Relaxed surfaces of Zn5Se4S (R3m)

Miller indices refer to the conventional cell with roughly a = 4.0 Å, c = 49.3 Å. A slab's termination, or an adsorbate's site, needn't be the most stable one. Unless it was free, the lattice is the bulk crystal's, which may come from another functional.

A (11-20) slab (6 S, 24 Se and 30 Zn atoms), relaxed in r2SCAN:
60
Lattice="6.8714 0 0 2.2905 16.1998 0 0 0 23.858" pbc="T T F"
Se 6.851 7.156 6.736
Se 4.554 10.45 6.736
Se 2.273 3.853 6.758
Se 2.269 13.767 6.773
S 4.613 0.699 7.07
Zn 2.03 6.138 7.399
Zn 6.608 9.435 7.39
Zn 4.309 12.724 7.413
Zn 4.325 2.897 7.467
Zn 8.918 15.991 7.597
Zn 1.242 3.099 8.833
Zn 5.821 6.416 8.811
Zn 3.512 9.682 8.794
Zn 8.085 12.961 8.809
Se 3.507 7.222 8.944
Se 8.078 10.504 8.949
Zn 3.487 0.026 8.975
Se 5.823 3.965 8.986
Se 5.777 13.767 8.989
S 1.226 0.762 9.068
S 4.651 0.756 10.946
Se 2.37 3.942 10.883
Se 6.935 7.218 10.883
Se 4.62 10.479 10.88
Se 2.321 13.772 10.886
Zn 0.053 0.039 11.01
Zn 4.67 3.102 10.992
Zn 2.374 6.399 10.976
Zn 6.935 9.673 10.975
Zn 4.622 12.931 10.991
Zn 3.488 0.039 12.848
S 1.215 0.756 12.912
Zn 1.234 3.102 12.866
Zn 5.81 6.399 12.882
Zn 3.499 9.673 12.883
Zn 8.058 12.931 12.867
Se 5.805 3.942 12.975
Se 3.5 7.218 12.975
Se 8.056 10.479 12.978
Se 5.756 13.772 12.972
S 4.662 0.762 14.79
Zn 0.051 0.026 14.883
Se 2.388 3.965 14.872
Se 6.943 7.222 14.914
Se 4.642 10.504 14.909
Se 2.341 13.767 14.869
Zn 4.678 3.099 15.025
Zn 2.386 6.416 15.047
Zn 4.65 12.961 15.049
Zn 6.948 9.682 15.064
Zn 5.483 15.991 16.261
Zn 0.889 2.897 16.391
Zn 7.744 12.724 16.445
Zn 5.466 6.138 16.459
Zn 3.172 9.435 16.468
S 1.177 0.699 16.788
Se 5.708 3.853 17.1
Se 3.416 7.156 17.122
Se 7.989 10.45 17.122
Se 5.705 13.767 17.085

A (0 1 -1 20) slab (6 S, 24 Se and 30 Zn atoms), relaxed in r2SCAN with the first 20 atoms held:
60
Lattice="3.9672 0 0 0 28.0545 0 0 0 24.0329" pbc="T T F"
Zn 0 5.497 10.938
S 1.984 1.344 11.016
Se 1.984 6.921 10.967
Zn 0 11.14 10.983
Se 1.984 12.56 11.008
Zn 0 16.78 11.024
Se 1.984 18.2 11.049
Zn 0 0.009 11.111
Zn 0 22.42 11.065
Se 1.984 23.84 11.089
Zn 1.984 2.692 12.922
Se 0 4.116 12.951
Zn 1.984 8.335 12.967
Se 0 9.755 12.992
Zn 1.984 13.975 13.008
Se 0 15.395 13.033
Zn 1.984 19.615 13.049
S 0 26.594 13
Se 0 21.035 13.073
Zn 1.984 25.258 13.095
Se 1.984 12.68 6.825
Se 1.984 1.533 6.93
Se 1.984 18.325 6.863
Se 1.984 23.967 6.901
S 1.984 6.785 7.071
Zn 0 11.536 7.45
Zn 0 17.185 7.49
Zn 0 22.826 7.528
Zn 0 0.39 7.552
Zn 0 5.793 7.629
Zn 1.984 8.242 8.867
Zn 1.984 13.915 8.923
Se 0 9.693 8.971
Se 0 15.359 9.032
Zn 1.984 19.558 8.963
Zn 1.984 25.194 9.005
Zn 1.984 2.724 9.062
S 0 4.041 9.115
Se 0 21.001 9.069
Se 0 26.636 9.114
Se 1.984 1.255 14.911
S 1.984 23.819 14.949
Se 1.984 6.89 14.952
Se 1.984 12.531 14.991
Zn 0 27.866 14.995
Zn 0 5.446 15.051
Zn 0 11.09 15.097
Zn 0 16.766 15.135
Se 1.984 18.22 15.07
Zn 0 22.51 15.071
Zn 1.984 3.054 16.481
Zn 1.984 8.689 16.521
Zn 1.984 20.172 16.49
Zn 1.984 25.512 16.476
Zn 1.984 14.342 16.55
S 0 21.2 16.98
Se 0 4.183 17.132
Se 0 26.64 17.11
Se 0 9.821 17.171
Se 0 15.472 17.198

A (11-23) slab (6 S, 24 Se and 30 Zn atoms), relaxed in r2SCAN with the first 24 atoms held:
60
Lattice="6.8714 0 0 -1.1452 16.3208 0 0 0 25.4557" pbc="T T F"
Zn 4.581 2.049 10.507
Se 2.29 2.888 10.61
Zn 2.29 5.319 10.908
Se 0 6.154 11.01
Zn 0 8.586 11.308
Se 4.581 9.42 11.41
Zn 4.581 11.851 11.708
Se 2.29 12.685 11.81
Zn 2.29 15.123 12.108
S 0 15.811 12.192
Zn 1.145 1.807 12.476
Se 5.726 2.647 12.579
Zn 5.726 5.078 12.877
Se 3.436 5.913 12.979
Zn 3.436 8.345 13.277
Se 1.145 9.179 13.379
Zn 1.145 11.61 13.676
Se 5.726 12.444 13.779
Zn 5.726 14.882 14.077
S 3.436 15.57 14.161
Zn 4.581 1.566 14.445
Se 2.29 2.406 14.548
Zn 2.29 4.837 14.846
Se 0 5.672 14.948
Se -0.212 6.613 6.822
Se 4.411 9.884 7.233
Zn 1.843 6.455 7.704
Se 2.193 13.144 7.671
Zn -0.42 8.846 7.767
Zn 4.246 12.088 8.167
S -0.031 16.187 8.306
Se 5.612 3.005 8.451
Zn 1.994 15.271 8.733
Zn 5.908 5.326 8.89
Zn 0.803 1.982 8.973
Se 3.6 6.422 9.116
Zn 3.505 8.934 9.292
Se 1.141 9.644 9.391
Zn 1.205 12.136 9.665
Se 5.745 12.885 9.826
Zn 5.75 15.331 10.175
S 3.473 16.041 10.291
Se 4.603 8.964 15.327
Zn 0.029 8.104 15.366
Se 2.306 12.192 15.719
Zn 4.622 11.399 15.767
S 0.038 15.406 16.008
Zn 2.274 14.647 16.062
Zn 5.314 4.483 16.38
Se 5.731 2.148 16.532
Zn 1.251 1.428 16.653
Zn 3.109 7.706 16.723
Se 3.252 5.372 17.051
Zn 0.823 10.966 17.143
Zn 5.466 14.265 17.366
Se 1.056 8.625 17.494
Se 5.666 11.93 17.88
Zn 4.119 0.929 17.979
S 3.443 15.028 17.992
Se 2.189 1.903 18.72
